Relaxed structures: Ti3Cr2Si3

In Ti3Cr2Si3, one Ti atom in 12 was replaced by V, Nb or Hf. All runs used one cell of 32 atoms, in which the atoms and the lattice relaxed.

Ti3Cr2Si3 (P63/mcm), relaxed in r2SCAN:
{"group": "P6_3/mcm", "cell": {"a": 7.21, "c": 4.803}, "sites": [["Cr", "4d", "1/3", "2/3", 0], ["Si", "6g", 0, 0.4037, 0.75], ["Ti", "6g", 0, 0.2411, 0.25]]}

Ti3Cr2Si3 (P63/mcm), relaxed in PBEsol:
{"group": "P6_3/mcm", "cell": {"a": 7.175, "c": 4.782}, "sites": [["Cr", "4d", "1/3", "2/3", 0], ["Si", "6g", 0, 0.4037, 0.75], ["Ti", "6g", 0, 0.2406, 0.25]]}

Ti3Cr2Si3 (P63/mcm), relaxed in HSE06:
{"group": "P6_3/mcm", "cell": {"a": 7.175, "c": 4.781}, "sites": [["Cr", "4d", "1/3", "2/3", 0], ["Si", "6g", 0, 0.4038, 0.25], ["Ti", "6g", 0, 0.2396, 0.75]]}

V substituting for Ti in Ti3Cr2Si3 (P63/mcm), 1 in 12, relaxed in r2SCAN:
{"group": "Amm2", "cell": {"a": 9.585, "b": 12.371, "c": 7.24}, "sites": [["Cr", "8f", 0.1253, 0.1678, 0.5012], ["Cr", "8f", 0.3745, 0.1667, 0.4995], ["Si", "2a", 0, 0, 0.5943], ["Si", "2b", 0.5, 0, 0.5968], ["Si", "4c", 0.2464, 0, 0.4012], ["Si", "4d", 0, 0.2003, 0.2048], ["Si", "4e", 0.5, 0.2021, 0.2014], ["Si", "8f", 0.2497, 0.2022, 0.7976], ["Ti", "2b", 0.5, 0, 0.2446], ["Ti", "4c", 0.251, 0, 0.7521], ["Ti", "4d", 0, 0.1179, 0.8837], ["Ti", "4e", 0.5, 0.1198, 0.8807], ["Ti", "8f", 0.2484, 0.1188, 0.1182], ["V", "2a", 0, 0, 0.2505]]}

V substituting for Ti in Ti3Cr2Si3 (P63/mcm), 1 in 12, relaxed in PBEsol:
{"group": "Amm2", "cell": {"a": 9.545, "b": 12.315, "c": 7.205}, "sites": [["Cr", "8f", 0.1251, 0.1678, 0.5012], ["Cr", "8f", 0.3745, 0.1667, 0.4994], ["Si", "2a", 0, 0, 0.595], ["Si", "2b", 0.5, 0, 0.5964], ["Si", "4c", 0.2467, 0, 0.4014], ["Si", "4d", 0, 0.2, 0.2046], ["Si", "4e", 0.5, 0.2021, 0.2013], ["Si", "8f", 0.2499, 0.2023, 0.7976], ["Ti", "2b", 0.5, 0, 0.2436], ["Ti", "4c", 0.2511, 0, 0.7528], ["Ti", "4d", 0, 0.1179, 0.8837], ["Ti", "4e", 0.5, 0.1196, 0.8806], ["Ti", "8f", 0.2484, 0.1185, 0.118], ["V", "2a", 0, 0, 0.2515]]}

V substituting for Ti in Ti3Cr2Si3 (P63/mcm), 1 in 12, relaxed in HSE06:
{"group": "Amm2", "cell": {"a": 9.545, "b": 12.32, "c": 7.202}, "sites": [["Cr", "8f", 0.1258, 0.1667, 0.5], ["Cr", "8f", 0.3734, 0.1679, 0.5008], ["Si", "2a", 0, 0, 0.5983], ["Si", "2b", 0.5, 0, 0.5907], ["Si", "4c", 0.2543, 0, 0.4], ["Si", "4d", 0, 0.2022, 0.2024], ["Si", "4e", 0.5, 0.2017, 0.2052], ["Si", "8f", 0.251, 0.2015, 0.7984], ["Ti", "2a", 0, 0, 0.2451], ["Ti", "4c", 0.2496, 0, 0.7514], ["Ti", "4d", 0, 0.119, 0.883], ["Ti", "4e", 0.5, 0.1152, 0.8867], ["Ti", "8f", 0.2515, 0.1196, 0.1191], ["V", "2b", 0.5, 0, 0.2356]]}

Nb substituting for Ti in Ti3Cr2Si3 (P63/mcm), 1 in 12, relaxed in r2SCAN:
{"group": "Amm2", "cell": {"a": 9.621, "b": 12.566, "c": 7.182}, "sites": [["Cr", "8f", 0.1254, 0.1666, 0.5003], ["Cr", "8f", 0.374, 0.1667, 0.4993], ["Nb", "2b", 0.5, 0, 0.2304], ["Si", "2a", 0, 0, 0.595], ["Si", "2b", 0.5, 0, 0.5941], ["Si", "4c", 0.2485, 0, 0.4052], ["Si", "4d", 0, 0.2016, 0.2018], ["Si", "4e", 0.5, 0.204, 0.2005], ["Si", "8f", 0.2502, 0.2008, 0.7992], ["Ti", "2a", 0, 0, 0.2368], ["Ti", "4c", 0.25, 0, 0.7627], ["Ti", "4d", 0, 0.121, 0.878], ["Ti", "4e", 0.5, 0.1207, 0.8785], ["Ti", "8f", 0.249, 0.1228, 0.1238]]}

Nb substituting for Ti in Ti3Cr2Si3 (P63/mcm), 1 in 12, relaxed in PBEsol:
{"group": "Amm2", "cell": {"a": 9.579, "b": 12.491, "c": 7.155}, "sites": [["Cr", "8f", 0.1253, 0.1666, 0.5001], ["Cr", "8f", 0.3741, 0.1666, 0.4994], ["Nb", "2b", 0.5, 0, 0.2328], ["Si", "2a", 0, 0, 0.595], ["Si", "2b", 0.5, 0, 0.5955], ["Si", "4c", 0.2484, 0, 0.4048], ["Si", "4d", 0, 0.2018, 0.2017], ["Si", "4e", 0.5, 0.2042, 0.2008], ["Si", "8f", 0.2502, 0.201, 0.7989], ["Ti", "2a", 0, 0, 0.2367], ["Ti", "4c", 0.2497, 0, 0.7621], ["Ti", "4d", 0, 0.1206, 0.8785], ["Ti", "4e", 0.5, 0.1204, 0.8796], ["Ti", "8f", 0.2491, 0.1222, 0.1228]]}

Nb substituting for Ti in Ti3Cr2Si3 (P63/mcm), 1 in 12, relaxed in HSE06:
{"group": "Amm2", "cell": {"a": 9.58, "b": 12.539, "c": 7.129}, "sites": [["Cr", "8f", 0.1256, 0.1665, 0.5008], ["Cr", "8f", 0.3733, 0.1664, 0.4983], ["Nb", "2b", 0.5, 0, 0.2227], ["Si", "2a", 0, 0, 0.5948], ["Si", "2b", 0.5, 0, 0.592], ["Si", "4c", 0.2484, 0, 0.4055], ["Si", "4d", 0, 0.2014, 0.2021], ["Si", "4e", 0.5, 0.2041, 0.1998], ["Si", "8f", 0.2502, 0.2, 0.7998], ["Ti", "2a", 0, 0, 0.2331], ["Ti", "4c", 0.2505, 0, 0.7659], ["Ti", "4d", 0, 0.1205, 0.8782], ["Ti", "4e", 0.5, 0.1196, 0.8778], ["Ti", "8f", 0.249, 0.1232, 0.1258]]}

Hf substituting for Ti in Ti3Cr2Si3 (P63/mcm), 1 in 12, relaxed in r2SCAN:
{"group": "Amm2", "cell": {"a": 9.638, "b": 12.628, "c": 7.182}, "sites": [["Cr", "8f", 0.1248, 0.1666, 0.5005], ["Cr", "8f", 0.3745, 0.1657, 0.4988], ["Hf", "2b", 0.5, 0, 0.2307], ["Si", "2a", 0, 0, 0.5954], ["Si", "2b", 0.5, 0, 0.5989], ["Si", "4c", 0.2459, 0, 0.4064], ["Si", "4d", 0, 0.2016, 0.2022], ["Si", "4e", 0.5, 0.2047, 0.1985], ["Si", "8f", 0.2498, 0.2011, 0.7988], ["Ti", "2a", 0, 0, 0.2362], ["Ti", "4c", 0.2506, 0, 0.7662], ["Ti", "4d", 0, 0.1214, 0.8779], ["Ti", "4e", 0.5, 0.1232, 0.8753], ["Ti", "8f", 0.2479, 0.123, 0.1234]]}

Hf substituting for Ti in Ti3Cr2Si3 (P63/mcm), 1 in 12, relaxed in PBEsol:
{"group": "Amm2", "cell": {"a": 9.595, "b": 12.57, "c": 7.146}, "sites": [["Cr", "8f", 0.1248, 0.1666, 0.5006], ["Cr", "8f", 0.3744, 0.1656, 0.4986], ["Hf", "2b", 0.5, 0, 0.229], ["Si", "2a", 0, 0, 0.5956], ["Si", "2b", 0.5, 0, 0.5984], ["Si", "4c", 0.2459, 0, 0.4065], ["Si", "4d", 0, 0.2017, 0.2023], ["Si", "4e", 0.5, 0.205, 0.1985], ["Si", "8f", 0.2498, 0.2011, 0.7988], ["Ti", "2a", 0, 0, 0.2358], ["Ti", "4c", 0.2508, 0, 0.7668], ["Ti", "4d", 0, 0.1212, 0.8783], ["Ti", "4e", 0.5, 0.1229, 0.8755], ["Ti", "8f", 0.2479, 0.1229, 0.1233]]}

Hf substituting for Ti in Ti3Cr2Si3 (P63/mcm), 1 in 12, relaxed in HSE06:
{"group": "Amm2", "cell": {"a": 9.6, "b": 12.6, "c": 7.134}, "sites": [["Cr", "8f", 0.1248, 0.1664, 0.5003], ["Cr", "8f", 0.3748, 0.1655, 0.4991], ["Hf", "2b", 0.5, 0, 0.2287], ["Si", "2a", 0, 0, 0.5943], ["Si", "2b", 0.5, 0, 0.5988], ["Si", "4c", 0.2456, 0, 0.4074], ["Si", "4d", 0, 0.2014, 0.2018], ["Si", "4e", 0.5, 0.2043, 0.1979], ["Si", "8f", 0.2497, 0.2008, 0.7991], ["Ti", "2a", 0, 0, 0.2323], ["Ti", "4c", 0.2505, 0, 0.7698], ["Ti", "4d", 0, 0.1209, 0.8772], ["Ti", "4e", 0.5, 0.1234, 0.8741], ["Ti", "8f", 0.2476, 0.1226, 0.1239]]}
